Relaxed structures: Fm-3m Li3Sb(110) on Fm-3m Li2S(110)

3 cells of Li3Sb(110) on 4 of Li2S(110), with [1-1-2] along [1-10]; the film is strained by +0.1% and +0.1% in the plane and +0.1% along its normal. The learned potential PET-MAD placed the film on the substrate, for up to three pairs of terminations. DFT then relaxed up to 6 Å on each side of the interface, with the rest of the substrate held and the rest of the film rigid, and the same atoms of each slab alone.

The interface (162 Li, 36 S and 30 Sb atoms), relaxed in r2SCAN+rVV10:
228
Lattice="8.0042 0 0 0 11.3196 0 0 0 53.76" pbc="T T F"
S 0.004 0 7.238
S 4.006 0 7.238
S 0.004 5.66 7.238
S 4.006 5.66 7.238
Li 2.003 1.264 7.308
Li 6.005 1.264 7.308
Li 2.004 4.395 7.302
Li 6.006 4.395 7.302
Li 2.003 6.924 7.308
Li 6.005 6.924 7.308
Li 2.004 10.054 7.302
Li 6.006 10.054 7.302
Li 0.001 1.399 9.21
Li 4.003 1.399 9.21
S 2.002 2.831 9.168
S 6.004 2.831 9.168
Li 0 4.262 9.211
Li 4.002 4.262 9.211
Li 0.001 7.059 9.21
Li 4.003 7.059 9.21
S 2.002 8.49 9.168
S 6.004 8.49 9.168
Li 0 9.922 9.211
Li 4.002 9.922 9.211
S 0.001 0 11.216
S 4.003 0 11.216
Li 2.001 1.413 11.199
Li 6.003 1.413 11.199
Li 2.003 4.248 11.198
Li 6.005 4.248 11.198
S 0.001 5.66 11.216
S 4.003 5.66 11.216
Li 2.001 7.073 11.199
Li 6.003 7.073 11.199
Li 2.003 9.908 11.198
Li 6.005 9.908 11.198
Li 0 1.415 13.19
Li 4.002 1.415 13.19
S 2.001 2.83 13.19
S 6.003 2.83 13.19
Li 0 4.245 13.19
Li 4.002 4.245 13.19
Li 0 7.075 13.19
Li 4.002 7.075 13.19
S 2.001 8.49 13.19
S 6.003 8.49 13.19
Li 0 9.905 13.19
Li 4.002 9.905 13.19
S 0 0 15.191
S 4.002 0 15.191
Li 2.001 1.415 15.191
Li 6.003 1.415 15.191
Li 2.001 4.245 15.191
Li 6.003 4.245 15.191
S 0 5.66 15.191
S 4.002 5.66 15.191
Li 2.001 7.075 15.191
Li 6.003 7.075 15.191
Li 2.001 9.905 15.191
Li 6.003 9.905 15.191
Li 0 1.415 17.192
Li 4.002 1.415 17.192
S 2.001 2.83 17.192
S 6.003 2.83 17.192
Li 0 4.245 17.192
Li 4.002 4.245 17.192
Li 0 7.075 17.192
Li 4.002 7.075 17.192
S 2.001 8.49 17.192
S 6.003 8.49 17.192
Li 0 9.905 17.192
Li 4.002 9.905 17.192
S 3.999 0.036 19.138
S 7.994 5.663 19.137
S 7.999 0.007 19.227
Li 1.972 1.434 19.223
Li 6.016 1.435 19.227
Li 2.009 4.24 19.226
Li 5.991 4.222 19.241
S 4.009 5.631 19.234
Li 2.014 7.049 19.159
Li 5.989 7.064 19.171
Li 1.994 9.922 19.17
Li 5.999 9.934 19.18
Li 0.031 7.2 21.024
Li 3.996 1.447 21.144
Li 3.979 7.093 21.124
S 2.036 8.469 21.129
Li 3.939 9.911 21.066
Li 7.989 4.343 21.16
S 5.958 8.531 21.177
Li 0.034 9.914 21.248
Li 7.933 1.409 21.296
S 6.028 2.83 21.326
S 1.951 2.872 21.257
Li 4.04 4.205 21.423
S 0.06 5.981 22.946
Li 5.959 6.904 22.889
S 3.834 11.273 22.942
Li 1.941 1.251 22.985
Li 5.875 10.065 23.107
Li 2.219 7.025 23.228
Li 2.026 9.746 23.176
Li 1.72 4.278 23.318
S 0.028 11.203 23.342
Li 5.757 1.321 23.427
Li 6.435 4.308 23.436
S 4.138 5.434 23.495
Li 0.21 6.707 25.316
Li 3.192 10.916 25.264
Li 7.932 1.316 25.469
Li 2.71 5.332 25.685
Li 5.027 6.367 25.772
Sb 2.675 8.234 25.762
Li 0.265 9.931 25.777
Sb 0.242 3.986 25.866
Li 5.552 3.35 26.047
Li 5.237 9.264 26.096
Sb 5.4 0.691 26.161
Li 2.724 2.38 26.294
Sb 6.816 8.012 27.89
Li 7.056 2.219 28.001
Li 1.395 6.291 27.992
Sb 1.427 0.556 28.102
Sb 4.038 4.472 28.067
Li 6.776 5.191 28.051
Li 4.05 7.321 28.134
Li 1.421 9.076 28.137
Li 3.854 10.386 28.069
Li 6.777 10.852 28.174
Li 4.178 1.685 28.308
Li 1.421 3.429 28.265
Sb 5.406 0.57 30.439
Li 0.07 1.513 30.439
Li 2.738 2.457 30.439
Li 5.406 3.4 30.439
Sb 0.07 4.343 30.439
Li 2.738 5.286 30.439
Li 5.406 6.23 30.439
Li 0.07 7.173 30.439
Sb 2.738 8.116 30.439
Li 5.406 9.06 30.439
Li 0.07 10.003 30.439
Li 2.738 10.946 30.439
Sb 1.404 0.57 32.749
Li 4.072 1.513 32.749
Li 6.74 2.457 32.749
Li 1.404 3.4 32.749
Sb 4.072 4.343 32.749
Li 6.74 5.286 32.749
Li 1.404 6.23 32.749
Li 4.072 7.173 32.749
Sb 6.74 8.116 32.749
Li 1.404 9.06 32.749
Li 4.072 10.003 32.749
Li 6.74 10.946 32.749
Sb 5.406 0.57 35.058
Li 0.07 1.513 35.058
Li 2.738 2.457 35.058
Li 5.406 3.4 35.058
Sb 0.07 4.343 35.058
Li 2.738 5.286 35.058
Li 5.406 6.23 35.058
Li 0.07 7.173 35.058
Sb 2.738 8.116 35.058
Li 5.406 9.06 35.058
Li 0.07 10.003 35.058
Li 2.738 10.946 35.058
Sb 1.404 0.57 37.368
Li 4.072 1.513 37.368
Li 6.74 2.457 37.368
Li 1.404 3.4 37.368
Sb 4.072 4.343 37.368
Li 6.74 5.286 37.368
Li 1.404 6.23 37.368
Li 4.072 7.173 37.368
Sb 6.74 8.116 37.368
Li 1.404 9.06 37.368
Li 4.072 10.003 37.368
Li 6.74 10.946 37.368
Sb 5.406 0.57 39.678
Li 0.07 1.513 39.678
Li 2.738 2.457 39.678
Li 5.406 3.4 39.678
Sb 0.07 4.343 39.678
Li 2.738 5.286 39.678
Li 5.406 6.23 39.678
Li 0.07 7.173 39.678
Sb 2.738 8.116 39.678
Li 5.406 9.06 39.678
Li 0.07 10.003 39.678
Li 2.738 10.946 39.678
Sb 1.404 0.57 41.987
Li 4.072 1.513 41.987
Li 6.74 2.457 41.987
Li 1.404 3.4 41.987
Sb 4.072 4.343 41.987
Li 6.74 5.286 41.987
Li 1.404 6.23 41.987
Li 4.072 7.173 41.987
Sb 6.74 8.116 41.987
Li 1.404 9.06 41.987
Li 4.072 10.003 41.987
Li 6.74 10.946 41.987
Li 0.116 1.474 44.252
Li 2.732 2.453 44.273
Li 5.352 3.43 44.252
Li 2.784 5.247 44.252
Li 5.4 6.226 44.273
Li 0.016 7.203 44.252
Li 5.452 9.02 44.252
Li 0.064 9.999 44.273
Li 2.684 10.976 44.252
Sb 5.402 0.566 44.378
Sb 0.066 4.34 44.378
Sb 2.734 8.113 44.378
Li 6.737 2.452 46.276
Li 1.401 6.225 46.276
Li 4.069 9.998 46.276
Sb 1.399 0.565 46.549
Sb 4.067 4.338 46.549
Sb 6.735 8.111 46.549
Li 3.884 1.638 46.615
Li 1.584 3.267 46.613
Li 6.552 5.411 46.615
Li 4.252 7.04 46.613
Li 1.216 9.184 46.615
Li 6.92 10.814 46.613

The strained slab of Fm-3m Li3Sb(110) alone (90 Li and 30 Sb atoms), relaxed in r2SCAN+rVV10:
120
Lattice="8.0042 0 0 0 11.3196 0 0 0 34.56" pbc="T T F"
Li 7.874 1.709 6.837
Li 2.54 5.48 6.847
Li 0.235 7.109 6.85
Li 5.207 9.254 6.845
Li 5.57 3.337 6.864
Li 2.902 10.88 6.851
Sb 5.388 0.635 6.968
Sb 0.054 4.408 6.969
Sb 2.722 8.181 6.968
Li 2.725 2.517 7.226
Li 5.389 6.296 7.227
Li 0.051 10.069 7.227
Sb 1.388 0.638 9.119
Sb 4.056 4.411 9.121
Sb 6.725 8.183 9.119
Li 6.747 2.517 9.181
Li 1.395 6.297 9.177
Li 4.064 10.071 9.177
Li 4.116 1.545 9.258
Li 1.339 3.508 9.256
Li 6.78 5.313 9.257
Li 4.003 7.28 9.257
Li 1.445 9.088 9.256
Li 6.67 11.05 9.257
Sb 5.391 0.634 11.523
Li 0.055 1.578 11.523
Li 2.723 2.521 11.523
Li 5.391 3.464 11.523
Sb 0.055 4.408 11.523
Li 2.723 5.351 11.523
Li 5.391 6.294 11.523
Li 0.055 7.238 11.523
Sb 2.723 8.181 11.523
Li 5.391 9.124 11.523
Li 0.055 10.067 11.523
Li 2.723 11.011 11.523
Sb 1.389 0.634 13.833
Li 4.057 1.578 13.833
Li 6.725 2.521 13.833
Li 1.389 3.464 13.833
Sb 4.057 4.408 13.833
Li 6.725 5.351 13.833
Li 1.389 6.294 13.833
Li 4.057 7.238 13.833
Sb 6.725 8.181 13.833
Li 1.389 9.124 13.833
Li 4.057 10.067 13.833
Li 6.725 11.011 13.833
Sb 5.391 0.634 16.143
Li 0.055 1.578 16.143
Li 2.723 2.521 16.143
Li 5.391 3.464 16.143
Sb 0.055 4.408 16.143
Li 2.723 5.351 16.143
Li 5.391 6.294 16.143
Li 0.055 7.238 16.143
Sb 2.723 8.181 16.143
Li 5.391 9.124 16.143
Li 0.055 10.067 16.143
Li 2.723 11.011 16.143
Sb 1.389 0.634 18.452
Li 4.057 1.578 18.452
Li 6.725 2.521 18.452
Li 1.389 3.464 18.452
Sb 4.057 4.408 18.452
Li 6.725 5.351 18.452
Li 1.389 6.294 18.452
Li 4.057 7.238 18.452
Sb 6.725 8.181 18.452
Li 1.389 9.124 18.452
Li 4.057 10.067 18.452
Li 6.725 11.011 18.452
Sb 5.391 0.634 20.762
Li 0.055 1.578 20.762
Li 2.723 2.521 20.762
Li 5.391 3.464 20.762
Sb 0.055 4.408 20.762
Li 2.723 5.351 20.762
Li 5.391 6.294 20.762
Li 0.055 7.238 20.762
Sb 2.723 8.181 20.762
Li 5.391 9.124 20.762
Li 0.055 10.067 20.762
Li 2.723 11.011 20.762
Sb 1.389 0.634 23.072
Li 4.057 1.578 23.072
Li 6.725 2.521 23.072
Li 1.389 3.464 23.072
Sb 4.057 4.408 23.072
Li 6.725 5.351 23.072
Li 1.389 6.294 23.072
Li 4.057 7.238 23.072
Sb 6.725 8.181 23.072
Li 1.389 9.124 23.072
Li 4.057 10.067 23.072
Li 6.725 11.011 23.072
Li 0.102 1.538 25.336
Li 5.338 3.495 25.337
Li 2.77 5.312 25.336
Li 0.002 7.268 25.337
Li 5.438 9.085 25.336
Li 2.67 11.041 25.337
Li 2.717 2.517 25.358
Li 5.385 6.291 25.358
Li 0.049 10.064 25.358
Sb 5.387 0.631 25.462
Sb 0.051 4.404 25.462
Sb 2.719 8.177 25.462
Li 6.723 2.516 27.36
Li 1.387 6.289 27.36
Li 4.055 10.063 27.36
Sb 1.384 0.63 27.633
Sb 4.052 4.403 27.633
Sb 6.72 8.176 27.633
Li 3.87 1.703 27.699
Li 1.569 3.332 27.697
Li 6.538 5.476 27.699
Li 4.237 7.105 27.697
Li 1.202 9.249 27.699
Li 6.905 10.878 27.697
